Relaxed surfaces of Ti2GaN (P63/mmc)

Miller indices refer to the conventional cell with roughly a = 3.0 Å, c = 13.3 Å. A slab's termination, or an adsorbate's site, needn't be the most stable one. Unless it was free, the lattice is the bulk crystal's, which may come from another functional.

A (0001) slab with OH added as an adsorbate (Ga6HN6OTi12), relaxed in r2SCAN with the first 15 atoms held:
26
Lattice="0 5.1926 0 -4.4969 2.5963 0 0 0 25.7909" pbc="T T F"
Ga -2.998 1.731 6.078
Ga 0 1.731 6.078
Ga -1.499 4.327 6.078
Ti -1.499 0.865 8.242
Ti -2.998 3.462 8.242
Ti 0 3.462 8.242
N 0 0 9.413
N -1.499 2.596 9.413
N -2.998 5.193 9.413
Ti -2.998 1.731 10.565
Ti 0 1.731 10.565
Ti -1.499 4.327 10.565
Ga -1.499 0.865 12.726
Ga -2.998 3.462 12.726
Ga 0 3.462 12.726
Ti -2.997 1.731 14.885
Ti -4.496 4.328 14.896
Ti -1.498 4.328 14.896
N -4.485 2.59 16.045
N -1.509 2.591 16.044
N -2.997 5.206 16.045
Ti -1.507 0.872 17.17
Ti -2.996 3.452 17.17
Ti -4.487 6.064 17.171
O -2.996 1.732 18.407
H -2.995 1.732 19.366

A (0001) slab with OH added as an adsorbate (Ga6HN6OTi12), relaxed in r2SCAN with the first 15 atoms held:
26
Lattice="0 5.1926 0 -4.4969 2.5963 0 0 0 25.7909" pbc="T T F"
Ga -2.998 1.731 6.078
Ga 0 1.731 6.078
Ga -1.499 4.327 6.078
Ti -1.499 0.865 8.242
Ti -2.998 3.462 8.242
Ti 0 3.462 8.242
N 0 0 9.413
N -1.499 2.596 9.413
N -2.998 5.193 9.413
Ti -2.998 1.731 10.565
Ti 0 1.731 10.565
Ti -1.499 4.327 10.565
Ga -1.499 0.865 12.726
Ga -2.998 3.462 12.726
Ga 0 3.462 12.726
Ti 0 1.75 14.902
Ti -1.516 4.317 14.902
Ti -2.981 6.913 14.902
N 0 5.192 15.969
N -1.499 2.596 16.056
N -2.998 5.192 16.056
Ti -1.454 0.839 17.186
Ti -3.044 3.435 17.185
Ti 0 3.513 17.187
O -0.001 5.192 18.483
H -0.001 0.002 19.444

A (0001) slab with H2O added as an adsorbate (Ga6H2N6OTi12), relaxed in r2SCAN with the first 15 atoms held:
27
Lattice="0 5.1926 0 -4.4969 2.5963 0 0 0 25.7909" pbc="T T F"
Ga -2.998 1.731 6.078
Ga 0 1.731 6.078
Ga -1.499 4.327 6.078
Ti -1.499 0.865 8.242
Ti -2.998 3.462 8.242
Ti 0 3.462 8.242
N 0 0 9.413
N -1.499 2.596 9.413
N -2.998 5.193 9.413
Ti -2.998 1.731 10.565
Ti 0 1.731 10.565
Ti -1.499 4.327 10.565
Ga -1.499 0.865 12.726
Ga -2.998 3.462 12.726
Ga 0 3.462 12.726
Ti -3.003 1.733 14.896
Ti -0.004 1.733 14.897
Ti -1.503 4.33 14.904
N -4.488 2.604 16.043
N -1.506 2.585 16.042
N -3.013 5.204 16.042
Ti -2.985 3.46 17.175
Ti -0.009 3.483 17.175
Ti -1.517 6.049 17.176
H -0.008 1.737 18.178
O -3.003 1.734 18.421
H -3.005 6.925 19.379

A (0001) slab with H2O added as an adsorbate (Ga6H2N6OTi12), relaxed in r2SCAN with the first 15 atoms held:
27
Lattice="0 5.1926 0 -4.4969 2.5963 0 0 0 25.7909" pbc="T T F"
Ga -2.998 1.731 6.078
Ga 0 1.731 6.078
Ga -1.499 4.327 6.078
Ti -1.499 0.865 8.242
Ti -2.998 3.462 8.242
Ti 0 3.462 8.242
N 0 0 9.413
N -1.499 2.596 9.413
N -2.998 5.193 9.413
Ti -2.998 1.731 10.565
Ti 0 1.731 10.565
Ti -1.499 4.327 10.565
Ga -1.499 0.865 12.726
Ga -2.998 3.462 12.726
Ga 0 3.462 12.726
Ti -2.998 1.749 14.899
Ti -4.485 4.321 14.895
Ti -1.514 4.319 14.899
N -4.491 2.598 16.039
N -1.508 2.602 16.04
N -2.996 5.188 16.039
Ti -4.496 6.063 17.123
Ti -1.502 6.055 17.123
Ti -3.004 3.466 17.29
O -2.96 3.448 19.481
H -2.848 2.485 19.594
H -2.073 3.847 19.583

A (0001) slab with H2O added as an adsorbate (Ga6H2N6OTi12), relaxed in r2SCAN with the first 15 atoms held:
27
Lattice="0 5.1926 0 -4.4969 2.5963 0 0 0 25.7909" pbc="T T F"
Ga -2.998 1.731 6.078
Ga 0 1.731 6.078
Ga -1.499 4.327 6.078
Ti -1.499 0.865 8.242
Ti -2.998 3.462 8.242
Ti 0 3.462 8.242
N 0 0 9.413
N -1.499 2.596 9.413
N -2.998 5.193 9.413
Ti -2.998 1.731 10.565
Ti 0 1.731 10.565
Ti -1.499 4.327 10.565
Ga -1.499 0.865 12.726
Ga -2.998 3.462 12.726
Ga 0 3.462 12.726
Ti -2.998 1.736 14.896
Ti 0 1.726 14.902
Ti -1.499 4.322 14.902
N -2.998 5.209 16.035
N -1.516 2.584 16.058
N -4.48 7.776 16.058
Ti -0.03 3.422 17.158
Ti -2.998 3.509 17.183
Ti -1.469 6.018 17.158
O -2.998 1.946 18.763
H -2.174 1.945 19.314
H -3.821 7.138 19.314
